Relaxed structures: Fm-3m Pt(110) on P6/mmm ThIr5(10-10)

8 cells of Pt(110) on 4 of ThIr5(10-10), with [1-11] along [1-213]; the film is strained by +4.8% and −0.3% in the plane and −2.1% along its normal. The learned potential PET-MAD placed the film on the substrate, for up to three pairs of terminations. DFT then relaxed up to 6 Å on each side of the interface, with the rest of the substrate held and the rest of the film rigid, and the same atoms of each slab alone.

The interface (Ir60Pt72Th12), relaxed in r2SCAN+rVV10:
144
Lattice="4.3327 5.281 0 -8.6655 10.5621 0 0 0 38.4" pbc="T T F"
Ir 0 5.269 7.051
Ir -4.333 10.55 7.051
Ir 0 10.55 7.051
Ir -4.333 15.831 7.051
Ir -2.165 4.019 7.531
Ir 2.167 4.019 7.531
Ir -2.165 6.525 7.534
Ir 2.168 6.525 7.534
Ir -6.498 9.3 7.531
Ir -2.165 9.301 7.531
Ir -6.498 11.806 7.534
Ir -2.165 11.806 7.534
Ir 0 2.629 7.699
Ir -4.333 7.91 7.699
Ir 0 7.91 7.699
Ir -4.333 13.191 7.699
Ir -2.166 7.92 9.683
Ir 2.167 7.92 9.683
Ir -6.499 13.201 9.683
Ir -2.166 13.201 9.683
Th -0.019 5.274 9.851
Th 4.313 5.274 9.851
Th -4.352 10.555 9.851
Th -0.019 10.555 9.851
Ir 0.002 2.637 11.199
Ir -4.33 7.918 11.199
Ir 0.002 7.918 11.199
Ir -4.33 13.2 11.199
Ir -2.166 3.961 11.995
Ir 2.166 3.961 11.995
Ir -2.166 6.601 11.995
Ir 2.166 6.601 11.995
Ir -6.499 9.242 11.995
Ir -2.166 9.242 11.995
Ir -6.499 11.882 11.995
Ir -2.166 11.882 11.995
Ir 0 0 12.757
Ir -4.333 5.281 12.757
Ir 0 5.281 12.757
Ir -4.333 10.562 12.757
Th 0.002 7.905 14.117
Th -4.353 13.213 14.093
Ir -2.134 5.246 14.346
Ir 2.158 5.251 14.324
Th -4.333 7.913 14.259
Ir -6.557 10.626 14.307
Ir -2.139 10.619 14.262
Th -0.004 2.664 14.356
Ir -4.382 10.744 15.831
Ir 0.047 10.363 15.937
Ir -4.365 15.571 15.933
Ir 0.064 5.5 15.976
Ir -2.285 9.201 16.407
Ir -6.399 9.182 16.489
Ir -2.088 11.83 16.543
Ir 1.987 3.908 16.634
Ir -2.216 6.582 16.622
Ir 2.396 6.617 16.58
Ir -1.956 3.944 16.72
Ir -6.696 11.858 16.66
Ir -4.378 13.134 17.032
Ir 0.068 7.988 17.053
Ir -4.336 7.852 17.389
Ir 0.03 2.627 17.937
Ir -2.005 8.149 18.719
Ir -2.346 13.14 18.726
Th -4.383 10.306 18.75
Th -4.292 5.386 18.919
Ir 1.909 7.661 18.948
Th -8.427 10.377 18.86
Th -0.361 5.61 18.957
Ir -6.203 13.14 18.987
Pt 2.133 5.098 20.287
Pt 0.327 3.272 20.517
Pt -0.288 8.244 20.727
Pt -3.999 12.359 20.689
Pt -2.199 4.092 20.838
Pt -2.26 10.144 20.763
Pt -6.381 11.186 20.836
Pt -5.642 7.356 20.922
Pt -3.056 7.617 20.929
Pt -0.235 1.04 21.531
Pt -6.016 13.615 21.986
Pt 1.489 6.84 22.134
Pt -4.73 9.558 22.143
Pt -3.227 14.421 22.133
Pt -4.034 5.5 22.204
Pt -1.216 6.124 22.181
Pt 0.56 4.394 23.244
Pt -4.218 11.918 23.418
Pt -2.114 3.878 23.518
Pt -5.897 7.228 23.538
Pt -0.495 8.501 23.476
Pt -6.939 11.278 23.518
Pt 3.225 5.131 23.593
Pt -3.151 7.87 23.56
Pt -0.244 2.252 24.726
Pt -2.383 10.192 24.718
Pt 1.41 6.842 24.823
Pt -5.06 9.576 24.836
Pt -6.221 13.473 24.819
Pt -3.452 14.16 24.838
Pt -4.038 5.541 24.876
Pt -1.268 6.187 24.858
Pt -2.097 3.912 26.2
Pt 0.611 4.572 26.2
Pt 3.319 5.232 26.2
Pt -5.888 7.213 26.2
Pt -3.18 7.873 26.2
Pt -0.472 8.533 26.2
Pt -6.971 11.174 26.2
Pt -4.263 11.834 26.2
Pt -0.197 2.263 27.533
Pt -3.989 5.564 27.533
Pt -1.281 6.224 27.533
Pt 1.427 6.884 27.533
Pt -5.072 9.525 27.533
Pt -2.364 10.185 27.533
Pt -6.155 13.485 27.533
Pt -3.447 14.146 27.533
Pt -2.089 3.914 28.86
Pt 0.619 4.574 28.86
Pt 3.327 5.234 28.86
Pt -5.88 7.214 28.86
Pt -3.172 7.874 28.86
Pt -0.464 8.535 28.86
Pt -6.963 11.175 28.86
Pt -4.255 11.835 28.86
Pt -0.188 2.261 30.384
Pt -3.979 5.562 30.384
Pt -1.272 6.222 30.384
Pt 1.437 6.882 30.384
Pt -5.063 9.523 30.384
Pt -2.355 10.183 30.384
Pt -6.146 13.484 30.384
Pt -3.438 14.144 30.384
Pt -2.083 3.912 31.465
Pt 0.625 4.572 31.465
Pt 3.333 5.232 31.465
Pt -5.874 7.212 31.465
Pt -3.166 7.873 31.465
Pt -0.458 8.533 31.465
Pt -6.957 11.173 31.465
Pt -4.249 11.833 31.465

The strained slab of Fm-3m Pt(110) alone (Pt72), relaxed in r2SCAN+rVV10:
72
Lattice="4.3327 5.281 0 -8.6655 10.5621 0 0 0 24" pbc="T T F"
Pt -1.693 3.753 6.757
Pt 1.015 4.413 6.757
Pt 3.723 5.073 6.757
Pt -5.484 7.053 6.757
Pt -2.776 7.713 6.757
Pt -0.068 8.374 6.757
Pt -6.567 11.014 6.757
Pt -3.86 11.675 6.757
Pt 0.146 2.112 7.792
Pt -3.645 5.413 7.793
Pt -0.937 6.073 7.793
Pt 1.771 6.733 7.792
Pt -4.728 9.373 7.792
Pt -2.021 10.034 7.792
Pt -5.811 13.334 7.793
Pt -3.103 13.995 7.793
Pt -2.028 3.779 9.35
Pt 0.68 4.439 9.35
Pt 3.387 5.099 9.35
Pt -3.111 7.74 9.35
Pt -0.404 8.4 9.35
Pt -6.903 11.04 9.35
Pt -4.195 11.7 9.35
Pt -1.487 12.36 9.35
Pt -0.209 2.149 10.611
Pt -4 5.45 10.611
Pt -1.292 6.11 10.611
Pt 1.415 6.77 10.611
Pt -5.084 9.411 10.611
Pt -2.376 10.071 10.611
Pt -6.167 13.371 10.611
Pt -3.459 14.032 10.611
Pt -2.151 3.823 12.002
Pt 0.557 4.483 12.002
Pt 3.264 5.143 12.002
Pt -3.235 7.784 12.002
Pt -0.527 8.444 12.002
Pt -7.026 11.085 12.002
Pt -4.318 11.745 12.002
Pt -1.61 12.405 12.002
Pt -0.252 2.174 13.335
Pt -4.043 5.475 13.335
Pt -1.335 6.135 13.335
Pt 1.373 6.795 13.335
Pt -5.126 9.435 13.335
Pt -2.418 10.096 13.335
Pt -6.21 13.396 13.335
Pt -3.502 14.057 13.335
Pt -2.144 3.825 14.662
Pt 0.564 4.485 14.662
Pt 3.272 5.145 14.662
Pt -3.227 7.785 14.662
Pt -0.519 8.445 14.662
Pt -7.018 11.086 14.662
Pt -4.31 11.746 14.662
Pt -1.602 12.406 14.662
Pt -0.243 2.172 16.186
Pt -4.034 5.473 16.186
Pt -1.326 6.133 16.186
Pt 1.382 6.793 16.186
Pt -5.117 9.434 16.186
Pt -2.409 10.094 16.186
Pt -6.2 13.394 16.186
Pt -3.493 14.055 16.186
Pt -2.138 3.823 17.267
Pt 0.57 4.483 17.267
Pt 3.278 5.143 17.267
Pt -3.221 7.783 17.267
Pt -0.513 8.444 17.267
Pt -7.012 11.084 17.267
Pt -4.304 11.744 17.267
Pt -1.596 12.404 17.267

The interface (Ir60Pt72Th12), relaxed in r2SCAN+rVV10:
144
Lattice="4.3327 5.281 0 -8.6655 10.5621 0 0 0 38.4" pbc="T T F"
Ir -2.169 5.432 7.105
Ir 2.163 5.432 7.105
Ir -6.502 10.713 7.105
Ir -2.169 10.713 7.105
Th -0.038 2.402 7.355
Th -4.371 7.683 7.355
Th -0.038 7.683 7.355
Th -4.371 12.964 7.355
Ir -0.003 5.081 8.524
Ir -4.336 10.362 8.524
Ir -0.003 10.362 8.524
Ir -4.336 15.643 8.524
Ir -2.175 3.677 9.13
Ir 2.158 3.677 9.13
Ir -6.508 8.958 9.13
Ir -2.175 8.958 9.13
Ir -2.176 6.298 9.565
Ir 2.157 6.298 9.565
Ir -6.508 11.579 9.565
Ir -2.176 11.579 9.565
Ir -0.003 2.53 10.19
Ir -4.336 7.811 10.19
Ir -0.003 7.811 10.19
Ir -4.336 13.092 10.19
Ir -2.174 2.683 11.616
Ir 2.159 2.683 11.616
Ir -6.507 7.964 11.616
Ir -2.174 7.964 11.616
Th -0.057 5.22 11.703
Th 4.276 5.22 11.703
Th -4.39 10.501 11.703
Th -0.057 10.501 11.703
Ir 0 2.641 13.155
Ir -4.333 7.922 13.155
Ir 0 7.922 13.155
Ir -4.333 13.203 13.155
Ir -2.166 3.961 13.917
Ir 2.166 3.961 13.917
Ir -2.166 6.601 13.917
Ir 2.166 6.601 13.917
Ir -6.499 9.242 13.917
Ir -2.166 9.242 13.917
Ir -6.499 11.882 13.917
Ir -2.166 11.882 13.917
Ir -4.32 5.266 14.616
Ir -4.338 15.827 14.607
Ir -4.33 10.498 14.877
Ir -0.004 5.299 14.968
Th -0.001 2.539 16.126
Th -4.322 13.331 16.083
Ir 2.297 5.29 16.244
Ir -2.318 5.374 16.243
Th -0.092 7.979 16.193
Ir -6.668 10.635 16.234
Ir -1.988 10.583 16.238
Th -4.409 7.801 16.262
Ir -4.321 10.668 17.434
Ir 0.049 5.051 17.694
Ir 0.073 0.268 18.169
Ir -0.056 10.543 18.19
Ir -2.244 3.846 18.264
Ir 2.036 6.703 18.283
Ir -2.348 9.094 18.347
Ir -6.168 9.214 18.439
Ir -6.324 12.121 18.377
Ir -2.006 6.532 18.606
Ir -2.326 11.822 18.633
Ir -4.19 13.714 18.901
Ir 2.123 4.15 19.102
Ir -0.048 2.795 19.207
Ir -0.065 8.074 19.374
Ir -4.269 7.602 19.459
Pt -4.203 10.2 19.984
Pt -0.105 5.472 20.35
Pt -2.914 4.858 20.61
Pt -1.356 10.054 20.616
Pt 2.679 6.19 20.72
Pt -7.674 11.533 20.663
Pt -5.299 12.592 20.842
Pt -2.297 13.357 20.764
Pt -2.105 7.481 21.226
Pt -0.967 3.275 21.876
Pt 1.668 3.93 21.9
Pt 0.659 7.806 21.929
Pt -4.598 6.676 22.015
Pt -5.815 10.273 22.097
Pt -4.27 14.873 22.086
Pt -3.159 11.2 22.157
Pt -0.183 5.57 23.219
Pt 0.864 1.591 23.292
Pt -2.857 4.91 23.299
Pt -3.8 8.813 23.323
Pt -1.17 9.431 23.262
Pt 2.557 6.217 23.371
Pt -6.59 8.113 23.445
Pt -5.104 12.729 23.447
Pt -0.98 3.268 24.639
Pt -1.995 7.15 24.587
Pt 1.719 3.877 24.652
Pt -4.703 6.491 24.689
Pt 0.673 7.82 24.657
Pt -5.856 10.45 24.736
Pt -4.231 15.095 24.728
Pt -3.096 11.086 24.756
Pt 0.94 1.547 26.058
Pt -2.851 4.848 26.058
Pt -0.143 5.508 26.058
Pt 2.565 6.168 26.058
Pt -6.642 8.148 26.058
Pt -3.934 8.808 26.058
Pt -1.226 9.469 26.058
Pt -5.018 12.769 26.058
Pt -0.952 3.199 27.391
Pt 1.756 3.859 27.391
Pt -4.743 6.499 27.391
Pt -2.035 7.159 27.391
Pt 0.673 7.82 27.391
Pt -5.826 10.46 27.391
Pt -3.118 11.12 27.391
Pt -4.201 15.081 27.391
Pt 0.948 1.548 28.718
Pt -2.843 4.849 28.718
Pt -0.135 5.509 28.718
Pt 2.573 6.169 28.718
Pt -6.635 8.15 28.718
Pt -3.927 8.81 28.718
Pt -1.219 9.47 28.718
Pt -5.01 12.771 28.718
Pt -0.943 3.197 30.242
Pt 1.765 3.857 30.242
Pt -4.734 6.497 30.242
Pt -2.026 7.158 30.242
Pt 0.682 7.818 30.242
Pt -5.817 10.458 30.242
Pt -3.109 11.118 30.242
Pt -4.192 15.079 30.242
Pt 0.954 1.547 31.323
Pt -2.838 4.847 31.323
Pt -0.13 5.507 31.323
Pt 2.578 6.167 31.323
Pt -6.629 8.148 31.323
Pt -3.921 8.808 31.323
Pt -1.213 9.468 31.323
Pt -5.004 12.769 31.323
